Relaxed structures from a DFT study of Al at the (10-11)[1-210] symmetric tilt grain boundary in hcp Ru

They can include metastable forms and reference structures, such as a clean host or a free molecule. Learned potentials proposed many of the starting structures, and made any amorphous part.

A slab (AlRu140), relaxed in r2SCAN with the first 20 atoms held:
141
Lattice="6.7603 -4.8633 0 6.7603 4.8633 0 0 0 39.89" pbc="T T F"
Ru 7.432 -4.081 17.035
Ru 3.376 0.782 17.035
Ru 6.08 0.782 17.035
Ru 8.784 0.782 17.035
Ru 11.488 0.782 17.035
Ru 6.08 -2.662 18.92
Ru 8.784 -2.662 18.92
Ru 2.024 -0.418 18.92
Ru 4.728 -0.418 18.92
Ru 7.432 -0.418 18.92
Ru 10.136 -0.418 18.92
Ru 12.84 -0.418 18.92
Ru 4.728 2.201 18.92
Ru 7.432 2.201 18.92
Ru 10.136 2.201 18.92
Ru 7.432 -4.086 20.806
Ru 3.376 0.777 20.806
Ru 6.08 0.777 20.806
Ru 8.784 0.777 20.806
Ru 11.488 0.777 20.806
Ru 2.026 -0.715 6.503
Ru 4.73 -0.715 6.503
Ru 7.434 -0.715 6.503
Ru 10.138 -0.715 6.503
Ru 6.082 4.148 6.503
Ru 4.729 -3.373 6.784
Ru 7.433 -3.373 6.784
Ru 3.376 1.491 6.784
Ru 6.081 1.491 6.784
Ru 8.785 1.491 6.784
Ru 3.376 -1.838 8.44
Ru 6.08 -1.838 8.44
Ru 8.784 -1.838 8.44
Ru 4.728 3.025 8.44
Ru 7.432 3.025 8.44
Ru 2.023 0.399 8.765
Ru 4.727 0.399 8.765
Ru 7.431 0.399 8.765
Ru 10.136 0.399 8.765
Ru 12.84 0.399 8.765
Ru 4.728 -2.983 10.515
Ru 7.432 -2.983 10.515
Ru 3.376 1.881 10.515
Ru 6.08 1.881 10.515
Ru 8.784 1.881 10.515
Ru 3.377 -0.739 10.854
Ru 6.081 -0.739 10.854
Ru 8.785 -0.739 10.854
Ru 11.489 -0.739 10.854
Ru 7.433 4.124 10.854
Ru 6.081 -4.107 12.553
Ru 2.025 0.756 12.553
Ru 4.729 0.756 12.553
Ru 7.433 0.756 12.553
Ru 10.137 0.756 12.553
Ru 4.728 -1.863 12.904
Ru 7.432 -1.863 12.904
Ru 10.137 -1.863 12.904
Ru 6.08 3 12.904
Ru 8.784 3 12.904
Ru 0.672 -0.379 14.626
Ru 3.376 -0.379 14.626
Ru 6.08 -0.379 14.626
Ru 8.784 -0.379 14.626
Ru 11.489 -0.379 14.626
Ru 6.08 -2.996 14.942
Ru 8.785 -2.996 14.942
Ru 4.728 1.868 14.942
Ru 7.432 1.868 14.942
Ru 10.137 1.868 14.942
Ru 4.728 -1.507 16.642
Ru 7.432 -1.507 16.642
Ru 10.136 -1.507 16.642
Ru 6.08 3.356 16.642
Ru 8.784 3.356 16.642
Ru 4.728 -1.509 21.198
Ru 7.432 -1.508 21.198
Ru 10.135 -1.509 21.198
Ru 6.08 3.355 21.198
Ru 8.784 3.355 21.198
Ru 6.081 -2.999 22.896
Ru 8.784 -2.999 22.896
Ru 4.728 1.864 22.896
Ru 7.433 1.865 22.897
Ru 10.137 1.864 22.897
Ru 0.672 -0.382 23.217
Ru 3.376 -0.382 23.217
Ru 6.08 -0.382 23.217
Ru 8.784 -0.382 23.218
Ru 11.489 -0.382 23.217
Ru 4.728 -1.869 24.938
Ru 7.432 -1.87 24.938
Ru 10.137 -1.869 24.938
Ru 6.081 2.994 24.937
Ru 8.784 2.994 24.937
Ru 6.08 -4.112 25.282
Ru 7.432 0.749 25.283
Ru 2.024 0.751 25.282
Ru 4.729 0.751 25.284
Ru 10.136 0.751 25.283
Ru 3.376 -0.741 26.989
Ru 6.082 -0.743 26.992
Ru 8.783 -0.743 26.991
Ru 11.489 -0.741 26.989
Ru 7.433 4.122 26.986
Ru 4.728 -2.985 27.334
Ru 7.432 -2.985 27.332
Ru 3.376 1.879 27.334
Ru 6.079 1.874 27.335
Ru 8.785 1.874 27.335
Ru 2.021 0.384 29.033
Ru 4.726 0.385 29.039
Ru 7.433 0.378 29.047
Ru 10.139 0.385 29.039
Ru 12.845 0.384 29.033
Ru 3.372 -1.858 29.373
Ru 6.082 -1.863 29.389
Ru 8.782 -1.864 29.389
Ru 4.731 3.006 29.373
Ru 7.432 2.999 29.38
Ru 4.715 -3.346 31.107
Ru 7.432 -3.35 31.139
Ru 3.388 1.517 31.107
Ru 6.082 1.534 31.103
Ru 8.78 1.534 31.103
Ru 2.025 -0.717 31.445
Ru 6.078 4.146 31.445
Ru 4.746 -0.712 31.456
Ru 7.432 -0.713 31.481
Ru 10.118 -0.712 31.456
Ru 6.056 -2.295 33.131
Ru 8.809 -2.296 33.133
Ru 3.371 -2.235 33.101
Ru 4.734 2.629 33.1
Ru 7.432 2.619 33.112
Ru 0.673 0.37 33.402
Ru 3.391 0.398 33.385
Ru 6.032 0.443 33.429
Ru 8.831 0.444 33.428
Ru 11.474 0.398 33.385
Al 7.433 -1.099 34.82
